Relaxed structures from a DFT study of these cases:
- a 2-atom Ta cluster on bare AlN(10-10)
- a single Ta adatom on bare AlN(10-10)
- a 3-atom Ta cluster on bare AlN(10-10)
- a 4-atom Ta cluster on bare AlN(10-10)

They can include metastable forms and reference structures, such as a clean host or a free molecule. Learned potentials proposed many of the starting structures, and made any amorphous part.

A slab (Al48N48Ta2), relaxed in r2SCAN+rVV10 with the first 48 atoms held:
98
Lattice="10.556 0 0 -4.6852 8.7729 0 0 0 27.4" pbc="T T F"
N 8.3 0.931 2
N 0.482 2.393 2
N 3.22 3.856 2
N 5.958 5.318 2
N -1.861 6.78 2
N 0.877 8.242 2
Al 1.306 0.851 2.201
Al 4.044 2.313 2.201
Al 6.782 3.775 2.201
Al -1.037 5.237 2.201
Al 1.701 6.699 2.201
Al 4.439 8.161 2.201
Al 6.656 0.716 2.763
N 3.024 0.928 2.84
Al -1.162 2.178 2.763
N 5.762 2.39 2.84
Al 1.576 3.64 2.763
N -2.057 3.853 2.84
Al 4.313 5.102 2.763
N 0.681 5.315 2.84
Al -3.505 6.564 2.763
N 3.419 6.777 2.84
Al -0.767 8.026 2.763
N -4.399 8.239 2.84
N 6.92 0.221 4.64
N -0.898 1.683 4.64
N 1.84 3.146 4.64
N 4.577 4.608 4.64
N -3.241 6.07 4.64
N -0.503 7.532 4.64
Al -0.01 0.019 4.68
Al 2.728 1.482 4.68
Al 5.466 2.944 4.68
Al -2.352 4.406 4.68
Al 0.386 5.868 4.68
Al 3.124 7.33 4.68
Al 5.277 0.003 5.512
N 1.644 0.218 5.535
Al 8.015 1.465 5.512
N 4.381 1.681 5.535
Al 0.197 2.927 5.512
N 7.119 3.143 5.535
Al 2.935 4.389 5.512
N -0.699 4.605 5.535
Al 5.672 5.852 5.512
N 2.039 6.067 5.535
Al -2.146 7.314 5.512
N 4.776 7.529 5.535
Al 1.363 0.74 7.339
N 8.292 0.952 7.316
Al 4.102 2.198 7.33
N 0.466 2.419 7.339
Al 6.845 3.665 7.331
N 3.205 3.868 7.317
N 5.95 5.339 7.321
Al 1.756 6.588 7.342
N -1.864 6.803 7.339
Al 4.498 8.051 7.342
N 0.867 8.264 7.315
Al -0.974 5.12 7.351
Al 6.65 0.733 8.194
N 3.018 0.949 8.213
Al 9.363 2.191 8.214
N 5.756 2.409 8.198
Al 1.56 3.69 8.203
N 8.475 3.869 8.236
Al 4.278 5.145 8.168
N 0.662 5.348 8.228
Al -3.524 6.603 8.183
N 3.403 6.802 8.195
Al -0.756 8.057 8.213
N -4.41 8.268 8.22
N 6.939 0.181 9.967
Al 2.674 1.435 10.023
Al 5.482 2.95 9.979
N 1.85 3.125 10.029
N 4.59 4.596 9.965
N -3.225 6.044 10.038
N 9.643 1.657 10.05
Al -2.298 4.391 10.067
Al 0.43 5.832 10.117
Al 3.132 7.266 10.063
N -0.454 7.536 10.063
Al -4.679 8.761 10.093
Al 0.132 3.03 10.677
Al 5.593 5.965 10.669
Al -2.178 7.425 10.675
N 4.377 1.667 10.78
N 4.774 7.52 10.842
Al 5.352 0.033 10.892
N 1.658 0.191 10.866
N 7.101 3.151 10.885
Al 2.932 4.445 10.855
N -0.689 4.584 10.879
N 2.075 6.019 10.86
Al 8.019 1.329 10.95
Ta 4.455 2.072 12.692
Ta 6.766 2.793 12.779

A slab (Al48N48Ta2), relaxed in r2SCAN+rVV10 with the first 48 atoms held:
98
Lattice="10.556 0 0 -4.6852 8.7729 0 0 0 27.4" pbc="T T F"
N 8.3 0.931 2
N 0.482 2.393 2
N 3.22 3.856 2
N 5.958 5.318 2
N -1.861 6.78 2
N 0.877 8.242 2
Al 1.306 0.851 2.201
Al 4.044 2.313 2.201
Al 6.782 3.775 2.201
Al -1.037 5.237 2.201
Al 1.701 6.699 2.201
Al 4.439 8.161 2.201
Al 6.656 0.716 2.763
N 3.024 0.928 2.84
Al -1.162 2.178 2.763
N 5.762 2.39 2.84
Al 1.576 3.64 2.763
N -2.057 3.853 2.84
Al 4.313 5.102 2.763
N 0.681 5.315 2.84
Al -3.505 6.564 2.763
N 3.419 6.777 2.84
Al -0.767 8.026 2.763
N -4.399 8.239 2.84
N 6.92 0.221 4.64
N -0.898 1.683 4.64
N 1.84 3.146 4.64
N 4.577 4.608 4.64
N -3.241 6.07 4.64
N -0.503 7.532 4.64
Al -0.01 0.019 4.68
Al 2.728 1.482 4.68
Al 5.466 2.944 4.68
Al -2.352 4.406 4.68
Al 0.386 5.868 4.68
Al 3.124 7.33 4.68
Al 5.277 0.003 5.512
N 1.644 0.218 5.535
Al 8.015 1.465 5.512
N 4.381 1.681 5.535
Al 0.197 2.927 5.512
N 7.119 3.143 5.535
Al 2.935 4.389 5.512
N -0.699 4.605 5.535
Al 5.672 5.852 5.512
N 2.039 6.067 5.535
Al -2.146 7.314 5.512
N 4.776 7.529 5.535
Al 1.37 0.738 7.346
N 8.286 0.952 7.315
Al 4.105 2.196 7.337
N 0.461 2.41 7.333
Al 6.844 3.659 7.337
N 3.205 3.868 7.322
Al -0.979 5.122 7.346
N 5.955 5.337 7.322
Al 1.755 6.59 7.339
N -1.863 6.807 7.333
Al 4.499 8.056 7.34
N 0.868 8.266 7.315
Al 6.645 0.736 8.206
N 3.022 0.959 8.234
Al 9.357 2.19 8.212
N 5.749 2.413 8.215
Al 1.548 3.676 8.182
N 8.475 3.871 8.233
Al 4.29 5.145 8.157
N 0.663 5.339 8.217
Al -3.52 6.607 8.182
N 3.408 6.798 8.19
Al -0.757 8.064 8.212
N -4.41 8.268 8.217
N 6.937 0.188 9.97
N 9.64 1.654 10.034
Al 5.474 2.928 10.015
N 1.845 3.12 10.03
N 4.585 4.594 9.983
N -3.223 6.052 10.03
Al 3.141 7.297 10.047
N -0.469 7.531 10.034
Al 2.711 1.435 10.068
Al -2.304 4.394 10.068
Al 0.398 5.839 10.09
Al -4.677 8.766 10.09
Al 0.116 3.021 10.678
Al 2.875 4.511 10.669
Al 5.604 5.969 10.669
Al -2.179 7.433 10.678
N 2.048 6.06 10.838
N 4.777 7.517 10.838
N 1.655 0.197 10.868
N 4.37 1.72 10.892
N 7.092 3.174 10.892
N -0.688 4.583 10.868
Al 8.017 1.336 10.966
Al 0.699 8.701 10.967
Ta 4.769 1.678 12.811
Ta 6.906 2.821 12.811

A slab (Al48N48Ta2, net moment 2 μB), relaxed in r2SCAN+rVV10 with the first 48 atoms held:
98
Lattice="10.556 0 0 -4.6852 8.7729 0 0 0 27.4" pbc="T T F"
N 8.3 0.931 2
N 0.482 2.393 2
N 3.22 3.856 2
N 5.958 5.318 2
N -1.861 6.78 2
N 0.877 8.242 2
Al 1.306 0.851 2.201
Al 4.044 2.313 2.201
Al 6.782 3.775 2.201
Al -1.037 5.237 2.201
Al 1.701 6.699 2.201
Al 4.439 8.161 2.201
Al 6.656 0.716 2.763
N 3.024 0.928 2.84
Al -1.162 2.178 2.763
N 5.762 2.39 2.84
Al 1.576 3.64 2.763
N -2.057 3.853 2.84
Al 4.313 5.102 2.763
N 0.681 5.315 2.84
Al -3.505 6.564 2.763
N 3.419 6.777 2.84
Al -0.767 8.026 2.763
N -4.399 8.239 2.84
N 6.92 0.221 4.64
N -0.898 1.683 4.64
N 1.84 3.146 4.64
N 4.577 4.608 4.64
N -3.241 6.07 4.64
N -0.503 7.532 4.64
Al -0.01 0.019 4.68
Al 2.728 1.482 4.68
Al 5.466 2.944 4.68
Al -2.352 4.406 4.68
Al 0.386 5.868 4.68
Al 3.124 7.33 4.68
Al 5.277 0.003 5.512
N 1.644 0.218 5.535
Al 8.015 1.465 5.512
N 4.381 1.681 5.535
Al 0.197 2.927 5.512
N 7.119 3.143 5.535
Al 2.935 4.389 5.512
N -0.699 4.605 5.535
Al 5.672 5.852 5.512
N 2.039 6.067 5.535
Al -2.146 7.314 5.512
N 4.776 7.529 5.535
Al 1.368 0.727 7.348
N 8.291 0.933 7.318
Al 4.092 2.195 7.34
N 0.486 2.402 7.317
Al 6.822 3.676 7.318
N 3.22 3.885 7.334
Al -0.977 5.149 7.317
N 5.948 5.358 7.321
Al 1.772 6.593 7.34
N -1.889 6.81 7.321
Al 4.506 8.041 7.348
N 0.852 8.258 7.334
Al -1.175 2.206 8.146
N -2.054 3.848 8.117
Al 6.638 0.743 8.182
N 5.75 2.401 8.187
Al 1.562 3.67 8.184
Al 4.327 5.147 8.231
N 0.679 5.33 8.186
Al -0.812 8.039 8.231
N 2.99 0.957 8.257
Al -3.52 6.593 8.265
N 3.414 6.821 8.258
N -4.423 8.282 8.275
Al -2.297 4.309 9.899
N -0.961 1.802 10.002
Al 5.419 2.844 10.013
N 1.813 3.189 10.048
N 4.617 4.542 10.009
Al 0.495 5.848 10.012
N -3.171 5.944 9.955
N -0.469 7.461 10.007
Al 10.501 0.101 10.055
N 6.898 0.266 10.05
Al 2.729 1.507 10.09
Al 3.102 7.341 10.092
Al 5.164 0.078 10.687
Al 2.932 4.522 10.687
Al 7.91 1.652 10.781
Al 0.104 3.112 10.812
N 7.038 3.263 10.842
N -0.753 4.739 10.844
N 4.359 1.64 10.876
N 2.084 6.062 10.877
N 1.503 0.436 10.966
N 4.67 7.768 10.975
Al 6.063 5.225 11.086
Al -1.834 6.637 11.094
Ta 5.261 7.258 12.667
Ta -3.087 8.444 12.661

A slab (Al48N48Ta2), relaxed in PBEsol with the first 48 atoms held:
98
Lattice="10.556 0 0 -4.6852 8.7729 0 0 0 27.4" pbc="T T F"
N 8.3 0.931 2
N 0.482 2.393 2
N 3.22 3.856 2
N 5.958 5.318 2
N -1.861 6.78 2
N 0.877 8.242 2
Al 1.306 0.851 2.201
Al 4.044 2.313 2.201
Al 6.782 3.775 2.201
Al -1.037 5.237 2.201
Al 1.701 6.699 2.201
Al 4.439 8.161 2.201
Al 6.656 0.716 2.763
N 3.024 0.928 2.84
Al -1.162 2.178 2.763
N 5.762 2.39 2.84
Al 1.576 3.64 2.763
N -2.057 3.853 2.84
Al 4.313 5.102 2.763
N 0.681 5.315 2.84
Al -3.505 6.564 2.763
N 3.419 6.777 2.84
Al -0.767 8.026 2.763
N -4.399 8.239 2.84
N 6.92 0.221 4.64
N -0.898 1.683 4.64
N 1.84 3.146 4.64
N 4.577 4.608 4.64
N -3.241 6.07 4.64
N -0.503 7.532 4.64
Al -0.01 0.019 4.68
Al 2.728 1.482 4.68
Al 5.466 2.944 4.68
Al -2.352 4.406 4.68
Al 0.386 5.868 4.68
Al 3.124 7.33 4.68
Al 5.277 0.003 5.512
N 1.644 0.218 5.535
Al 8.015 1.465 5.512
N 4.381 1.681 5.535
Al 0.197 2.927 5.512
N 7.119 3.143 5.535
Al 2.935 4.389 5.512
N -0.699 4.605 5.535
Al 5.672 5.852 5.512
N 2.039 6.067 5.535
Al -2.146 7.314 5.512
N 4.776 7.529 5.535
Al 1.362 0.738 7.344
N 8.293 0.954 7.32
Al 4.102 2.196 7.336
N 0.465 2.421 7.346
Al 6.845 3.664 7.337
N 3.204 3.869 7.321
N 5.951 5.34 7.323
Al 1.756 6.588 7.347
N -1.864 6.804 7.346
Al 4.499 8.051 7.348
N 0.866 8.265 7.319
Al -0.973 5.119 7.358
Al 6.651 0.732 8.203
N 3.014 0.947 8.223
Al 9.364 2.19 8.228
N 5.755 2.409 8.208
Al 1.56 3.692 8.215
N 8.475 3.869 8.25
Al 4.28 5.146 8.173
N 0.661 5.352 8.245
Al -3.524 6.602 8.197
N 3.402 6.804 8.207
Al -0.752 8.055 8.229
N -4.413 8.271 8.236
N 6.947 0.175 9.976
Al 2.659 1.429 10.033
Al 5.482 2.947 9.995
N 1.85 3.126 10.045
N 4.593 4.599 9.967
N 9.642 1.656 10.071
Al -2.293 4.388 10.084
Al 0.438 5.83 10.137
N -3.222 6.042 10.053
Al 3.136 7.257 10.079
N -0.441 7.539 10.088
Al 5.876 8.756 10.111
Al 0.13 3.036 10.694
Al 5.595 5.961 10.694
Al -2.173 7.424 10.691
N 4.362 1.662 10.785
Al 5.366 0.044 10.92
N 1.653 0.19 10.903
N 7.1 3.15 10.906
Al 2.95 4.432 10.876
N -0.691 4.595 10.916
N 2.082 6.012 10.902
N 4.77 7.522 10.883
Al 8.018 1.321 10.975
Ta 4.423 2.104 12.672
Ta 6.746 2.783 12.786

A slab (Al48N48Ta2), relaxed in rev-vdW-DF2 with the first 48 atoms held:
98
Lattice="10.556 0 0 -4.6852 8.7729 0 0 0 27.4" pbc="T T F"
N 8.3 0.931 2
N 0.482 2.393 2
N 3.22 3.856 2
N 5.958 5.318 2
N -1.861 6.78 2
N 0.877 8.242 2
Al 1.306 0.851 2.201
Al 4.044 2.313 2.201
Al 6.782 3.775 2.201
Al -1.037 5.237 2.201
Al 1.701 6.699 2.201
Al 4.439 8.161 2.201
Al 6.656 0.716 2.763
N 3.024 0.928 2.84
Al -1.162 2.178 2.763
N 5.762 2.39 2.84
Al 1.576 3.64 2.763
N -2.057 3.853 2.84
Al 4.313 5.102 2.763
N 0.681 5.315 2.84
Al -3.505 6.564 2.763
N 3.419 6.777 2.84
Al -0.767 8.026 2.763
N -4.399 8.239 2.84
N 6.92 0.221 4.64
N -0.898 1.683 4.64
N 1.84 3.146 4.64
N 4.577 4.608 4.64
N -3.241 6.07 4.64
N -0.503 7.532 4.64
Al -0.01 0.019 4.68
Al 2.728 1.482 4.68
Al 5.466 2.944 4.68
Al -2.352 4.406 4.68
Al 0.386 5.868 4.68
Al 3.124 7.33 4.68
Al 5.277 0.003 5.512
N 1.644 0.218 5.535
Al 8.015 1.465 5.512
N 4.381 1.681 5.535
Al 0.197 2.927 5.512
N 7.119 3.143 5.535
Al 2.935 4.389 5.512
N -0.699 4.605 5.535
Al 5.672 5.852 5.512
N 2.039 6.067 5.535
Al -2.146 7.314 5.512
N 4.776 7.529 5.535
N 8.292 0.954 7.326
Al 4.102 2.196 7.342
Al 6.845 3.663 7.343
N 3.204 3.87 7.328
N 5.95 5.34 7.33
N -1.865 6.804 7.35
N 0.866 8.265 7.326
Al 1.364 0.738 7.352
N 0.465 2.42 7.35
Al -0.973 5.118 7.365
Al 1.756 6.586 7.354
Al 4.5 8.05 7.354
Al 6.652 0.73 8.217
N 3.017 0.949 8.239
Al 9.365 2.189 8.24
N 5.755 2.408 8.22
Al 1.561 3.689 8.227
Al 4.28 5.144 8.189
Al -3.523 6.601 8.208
N 3.402 6.804 8.22
Al -0.754 8.054 8.239
N -4.412 8.271 8.247
N 8.474 3.869 8.263
N 0.661 5.351 8.256
N 6.944 0.182 9.999
Al 5.483 2.942 10.01
N 4.593 4.594 9.992
Al 2.672 1.431 10.056
N 9.641 1.656 10.086
N 1.852 3.125 10.062
Al -2.297 4.385 10.104
N -3.222 6.041 10.068
Al 3.135 7.263 10.097
N -0.446 7.537 10.099
Al 5.877 8.758 10.128
Al 0.433 5.83 10.154
Al 0.134 3.028 10.729
Al 5.599 5.956 10.723
Al -2.173 7.418 10.727
N 4.37 1.668 10.828
Al 5.361 0.034 10.947
N 1.657 0.19 10.918
N 7.094 3.149 10.934
Al 2.945 4.434 10.904
N -0.69 4.589 10.932
N 2.08 6.015 10.915
N 4.773 7.519 10.897
Al 8.021 1.322 11.006
Ta 4.444 2.086 12.741
Ta 6.77 2.8 12.84

A slab (Al48N48Ta3, net moment 1 μB), relaxed in r2SCAN+rVV10 with the first 48 atoms held:
99
Lattice="10.556 0 0 -4.6852 8.7729 0 0 0 27.4" pbc="T T F"
N 8.3 0.931 2
N 0.482 2.393 2
N 3.22 3.856 2
N 5.958 5.318 2
N -1.861 6.78 2
N 0.877 8.242 2
Al 1.306 0.851 2.201
Al 4.044 2.313 2.201
Al 6.782 3.775 2.201
Al -1.037 5.237 2.201
Al 1.701 6.699 2.201
Al 4.439 8.161 2.201
Al 6.656 0.716 2.763
N 3.024 0.928 2.84
Al -1.162 2.178 2.763
N 5.762 2.39 2.84
Al 1.576 3.64 2.763
N -2.057 3.853 2.84
Al 4.313 5.102 2.763
N 0.681 5.315 2.84
Al -3.505 6.564 2.763
N 3.419 6.777 2.84
Al -0.767 8.026 2.763
N -4.399 8.239 2.84
N 6.92 0.221 4.64
N -0.898 1.683 4.64
N 1.84 3.146 4.64
N 4.577 4.608 4.64
N -3.241 6.07 4.64
N -0.503 7.532 4.64
Al -0.01 0.019 4.68
Al 2.728 1.482 4.68
Al 5.466 2.944 4.68
Al -2.352 4.406 4.68
Al 0.386 5.868 4.68
Al 3.124 7.33 4.68
Al 5.277 0.003 5.512
N 1.644 0.218 5.535
Al 8.015 1.465 5.512
N 4.381 1.681 5.535
Al 0.197 2.927 5.512
N 7.119 3.143 5.535
Al 2.935 4.389 5.512
N -0.699 4.605 5.535
Al 5.672 5.852 5.512
N 2.039 6.067 5.535
Al -2.146 7.314 5.512
N 4.776 7.529 5.535
Al 1.331 0.734 7.308
Al 4.126 2.227 7.308
N 0.453 2.405 7.301
N 3.226 3.887 7.302
Al -1.005 5.116 7.316
Al 1.784 6.607 7.316
N -1.891 6.784 7.303
N 0.888 8.271 7.305
N 8.29 0.96 7.374
Al 6.847 3.661 7.385
N 5.938 5.344 7.374
Al 4.5 8.042 7.388
N 3.022 0.931 8.08
Al 1.555 3.679 8.13
N 0.67 5.337 8.113
Al -0.785 8.051 8.112
Al 6.627 0.733 8.249
Al -1.148 2.218 8.265
N 5.731 2.41 8.269
N -2.052 3.893 8.279
Al 4.271 5.114 8.266
Al -3.501 6.599 8.253
N 3.381 6.796 8.282
N -4.397 8.277 8.272
Al 2.715 1.505 9.774
N 1.852 3.123 9.837
Al 0.377 5.884 9.834
N -0.503 7.518 9.858
N 6.878 0.182 10.124
N -0.848 1.692 10.119
Al 5.478 2.926 10.137
N 4.538 4.579 10.123
N -3.187 6.081 10.116
Al -4.674 8.769 10.144
Al -2.306 4.377 10.158
Al 3.123 7.272 10.162
Al 7.972 1.557 10.729
Al 5.624 5.943 10.729
N 1.747 0.269 10.887
N 4.293 1.636 10.874
N 7.138 3.115 10.893
N -0.592 4.665 10.917
N 1.924 6.015 10.93
Al -2.033 7.371 10.937
N 4.79 7.5 10.895
Al 0.462 8.737 10.874
Al 0.368 2.894 11.034
Al 2.86 4.226 11.036
Ta 2.837 1.288 12.349
Ta 0.717 5.224 12.391
Ta 1.77 3.248 13.373

A slab (Al48N48Ta3, net moment 1 μB), relaxed in r2SCAN+rVV10 with the first 48 atoms held:
99
Lattice="10.556 0 0 -4.6852 8.7729 0 0 0 27.4" pbc="T T F"
N 8.3 0.931 2
N 0.482 2.393 2
N 3.22 3.856 2
N 5.958 5.318 2
N -1.861 6.78 2
N 0.877 8.242 2
Al 1.306 0.851 2.201
Al 4.044 2.313 2.201
Al 6.782 3.775 2.201
Al -1.037 5.237 2.201
Al 1.701 6.699 2.201
Al 4.439 8.161 2.201
Al 6.656 0.716 2.763
N 3.024 0.928 2.84
Al -1.162 2.178 2.763
N 5.762 2.39 2.84
Al 1.576 3.64 2.763
N -2.057 3.853 2.84
Al 4.313 5.102 2.763
N 0.681 5.315 2.84
Al -3.505 6.564 2.763
N 3.419 6.777 2.84
Al -0.767 8.026 2.763
N -4.399 8.239 2.84
N 6.92 0.221 4.64
N -0.898 1.683 4.64
N 1.84 3.146 4.64
N 4.577 4.608 4.64
N -3.241 6.07 4.64
N -0.503 7.532 4.64
Al -0.01 0.019 4.68
Al 2.728 1.482 4.68
Al 5.466 2.944 4.68
Al -2.352 4.406 4.68
Al 0.386 5.868 4.68
Al 3.124 7.33 4.68
Al 5.277 0.003 5.512
N 1.644 0.218 5.535
Al 8.015 1.465 5.512
N 4.381 1.681 5.535
Al 0.197 2.927 5.512
N 7.119 3.143 5.535
Al 2.935 4.389 5.512
N -0.699 4.605 5.535
Al 5.672 5.852 5.512
N 2.039 6.067 5.535
Al -2.146 7.314 5.512
N 4.776 7.529 5.535
Al 1.363 0.738 7.345
N 8.289 0.956 7.34
Al 4.105 2.203 7.345
N 0.469 2.411 7.314
Al 6.838 3.661 7.344
N 3.212 3.876 7.314
Al -0.983 5.123 7.326
N 5.943 5.341 7.341
Al 1.766 6.591 7.325
N -1.874 6.798 7.321
Al 4.502 8.05 7.344
N 0.87 8.263 7.321
Al 6.625 0.757 8.196
N 3.009 0.955 8.201
Al -1.153 2.207 8.217
N 5.748 2.425 8.232
Al 1.568 3.655 8.189
N -2.062 3.876 8.218
Al 4.283 5.11 8.217
N 0.673 5.33 8.179
Al -3.521 6.613 8.196
N 3.403 6.794 8.219
Al -0.793 8.075 8.178
N 6.135 8.27 8.232
N 6.927 0.2 10.038
N 1.859 3.11 9.954
Al 8.17 4.361 10.03
Al 0.396 5.852 9.95
N -3.226 6.052 10.037
Al 3.179 7.333 10.031
N -0.488 7.505 9.976
Al 2.754 1.434 10.071
N -0.864 1.676 10.059
Al 5.475 2.9 10.117
N 4.563 4.574 10.06
Al -4.663 8.76 10.118
Al 7.972 1.577 10.674
Al 5.605 5.949 10.671
Al 5.217 0.063 10.79
N -0.692 4.585 10.794
N 2.052 6.05 10.797
Al -2.161 7.397 10.791
N 1.673 0.186 10.862
N 4.392 1.638 10.862
Al 0.279 2.918 10.922
N 7.139 3.127 10.884
Al 2.896 4.316 10.923
N 4.779 7.502 10.884
Ta -0.512 4.872 12.75
Ta 1.716 6.056 12.754
Ta 1.613 3.565 13.328

A slab (Al48N48Ta3, net moment 1 μB), relaxed in r2SCAN+rVV10 with the first 48 atoms held:
99
Lattice="10.556 0 0 -4.6852 8.7729 0 0 0 27.4" pbc="T T F"
N 8.3 0.931 2
N 0.482 2.393 2
N 3.22 3.856 2
N 5.958 5.318 2
N -1.861 6.78 2
N 0.877 8.242 2
Al 1.306 0.851 2.201
Al 4.044 2.313 2.201
Al 6.782 3.775 2.201
Al -1.037 5.237 2.201
Al 1.701 6.699 2.201
Al 4.439 8.161 2.201
Al 6.656 0.716 2.763
N 3.024 0.928 2.84
Al -1.162 2.178 2.763
N 5.762 2.39 2.84
Al 1.576 3.64 2.763
N -2.057 3.853 2.84
Al 4.313 5.102 2.763
N 0.681 5.315 2.84
Al -3.505 6.564 2.763
N 3.419 6.777 2.84
Al -0.767 8.026 2.763
N -4.399 8.239 2.84
N 6.92 0.221 4.64
N -0.898 1.683 4.64
N 1.84 3.146 4.64
N 4.577 4.608 4.64
N -3.241 6.07 4.64
N -0.503 7.532 4.64
Al -0.01 0.019 4.68
Al 2.728 1.482 4.68
Al 5.466 2.944 4.68
Al -2.352 4.406 4.68
Al 0.386 5.868 4.68
Al 3.124 7.33 4.68
Al 5.277 0.003 5.512
N 1.644 0.218 5.535
Al 8.015 1.465 5.512
N 4.381 1.681 5.535
Al 0.197 2.927 5.512
N 7.119 3.143 5.535
Al 2.935 4.389 5.512
N -0.699 4.605 5.535
Al 5.672 5.852 5.512
N 2.039 6.067 5.535
Al -2.146 7.314 5.512
N 4.776 7.529 5.535
Al 1.332 0.733 7.309
Al 4.126 2.227 7.308
N 0.454 2.405 7.301
N 3.225 3.887 7.302
Al -1.006 5.117 7.316
Al 1.783 6.607 7.316
N -1.891 6.785 7.305
N 0.887 8.271 7.306
N 8.29 0.961 7.372
Al 6.848 3.661 7.383
N 5.938 5.343 7.371
Al 4.499 8.042 7.387
N 3.024 0.932 8.08
Al 1.554 3.68 8.13
N 0.669 5.339 8.114
Al -0.784 8.052 8.12
Al 6.628 0.734 8.246
Al -1.147 2.217 8.265
N 5.731 2.411 8.269
N -2.051 3.892 8.278
Al 4.271 5.115 8.263
Al -3.503 6.598 8.252
N 3.38 6.796 8.282
N -4.398 8.275 8.27
Al 2.7 1.5 9.774
N 1.85 3.127 9.839
Al 0.377 5.885 9.834
N -0.5 7.52 9.87
N 6.881 0.183 10.117
N -0.849 1.69 10.118
Al 5.48 2.931 10.132
N 4.538 4.578 10.119
N -3.191 6.076 10.111
Al -4.669 8.768 10.143
Al -2.307 4.376 10.155
Al 3.123 7.273 10.161
Al 7.972 1.557 10.727
Al 5.622 5.943 10.729
N 1.749 0.267 10.868
N 4.287 1.643 10.874
N 7.138 3.114 10.892
N -0.59 4.656 10.915
N 1.922 6.018 10.934
Al -2.048 7.373 10.935
N 4.79 7.501 10.896
Al 0.475 8.74 10.883
Al 0.371 2.886 11.031
Al 2.859 4.232 11.031
Ta 2.889 1.296 12.356
Ta 0.71 5.207 12.385
Ta 1.791 3.241 13.383

A slab (Al48N48Ta3, net moment 1 μB), relaxed in r2SCAN+rVV10 with the first 48 atoms held:
99
Lattice="10.556 0 0 -4.6852 8.7729 0 0 0 27.4" pbc="T T F"
N 8.3 0.931 2
N 0.482 2.393 2
N 3.22 3.856 2
N 5.958 5.318 2
N -1.861 6.78 2
N 0.877 8.242 2
Al 1.306 0.851 2.201
Al 4.044 2.313 2.201
Al 6.782 3.775 2.201
Al -1.037 5.237 2.201
Al 1.701 6.699 2.201
Al 4.439 8.161 2.201
Al 6.656 0.716 2.763
N 3.024 0.928 2.84
Al -1.162 2.178 2.763
N 5.762 2.39 2.84
Al 1.576 3.64 2.763
N -2.057 3.853 2.84
Al 4.313 5.102 2.763
N 0.681 5.315 2.84
Al -3.505 6.564 2.763
N 3.419 6.777 2.84
Al -0.767 8.026 2.763
N -4.399 8.239 2.84
N 6.92 0.221 4.64
N -0.898 1.683 4.64
N 1.84 3.146 4.64
N 4.577 4.608 4.64
N -3.241 6.07 4.64
N -0.503 7.532 4.64
Al -0.01 0.019 4.68
Al 2.728 1.482 4.68
Al 5.466 2.944 4.68
Al -2.352 4.406 4.68
Al 0.386 5.868 4.68
Al 3.124 7.33 4.68
Al 5.277 0.003 5.512
N 1.644 0.218 5.535
Al 8.015 1.465 5.512
N 4.381 1.681 5.535
Al 0.197 2.927 5.512
N 7.119 3.143 5.535
Al 2.935 4.389 5.512
N -0.699 4.605 5.535
Al 5.672 5.852 5.512
N 2.039 6.067 5.535
Al -2.146 7.314 5.512
N 4.776 7.529 5.535
Al 1.351 0.734 7.328
N 8.299 0.961 7.345
Al 4.115 2.211 7.328
N 0.468 2.403 7.314
N 3.221 3.873 7.313
Al -0.994 5.119 7.329
N 5.933 5.337 7.347
Al 1.776 6.598 7.329
N -1.89 6.792 7.3
N 0.882 8.273 7.3
Al 6.838 3.657 7.374
Al 4.505 8.046 7.376
Al 1.561 3.672 8.147
N 0.681 5.317 8.135
Al -0.782 8.053 8.132
Al 6.638 0.749 8.204
N 3.01 0.954 8.178
Al -1.157 2.216 8.227
Al 4.277 5.118 8.232
Al -3.521 6.598 8.207
N 5.722 2.412 8.272
N -2.063 3.878 8.252
N 3.4 6.796 8.254
N -4.394 8.284 8.274
N -0.468 7.465 9.839
Al 2.714 1.511 9.931
N 1.834 3.161 9.947
Al 0.414 5.816 9.917
N 6.954 0.221 10.016
N 7.298 6.045 10.023
N -0.834 1.699 10.102
Al 8.214 4.38 10.129
N 4.524 4.567 10.104
Al 3.138 7.305 10.132
Al 5.456 2.896 10.158
Al -4.646 8.769 10.159
Al 7.976 1.58 10.699
Al 5.597 5.947 10.701
Al 0.199 3.087 10.848
Al -2.101 7.274 10.797
Al 0.604 8.725 10.785
N 7.118 3.116 10.888
Al 2.8 4.473 10.886
N -0.674 4.68 10.903
N 1.955 6.093 10.914
N 4.8 7.515 10.89
N 1.767 0.228 10.961
N 4.309 1.584 10.952
Ta 3.268 0.487 12.429
Ta -0.131 6.89 12.51
Ta -0.619 7.952 14.626
